Relaxed crystal structures

Zn4O3S (I-42m), relaxed in r2SCAN:
{"group": "I-42m", "cell": {"a": 4.79, "c": 9.384}, "sites": [["Zn", "8i", 0.2233, 0.2233, 0.1366], ["O", "2a", 0, 0, 0], ["O", "4d", 0, 0.5, 0.25], ["S", "2b", 0, 0, 0.5]]}

Na2ZnO2 (P21/c), relaxed in r2SCAN:
{"group": "P2_1/c", "cell": {"a": 5.561, "b": 8.378, "c": 6.505, "beta": 120.56}, "sites": [["Na", "4e", 0.2319, 0.0357, 0.7423], ["Na", "4e", 0.3964, 0.7927, 0.4202], ["Zn", "4e", 0.0853, 0.1406, 0.0915], ["O", "4e", 0.3052, 0.9491, 0.1078], ["O", "4e", 0.1069, 0.1878, 0.3966]]}
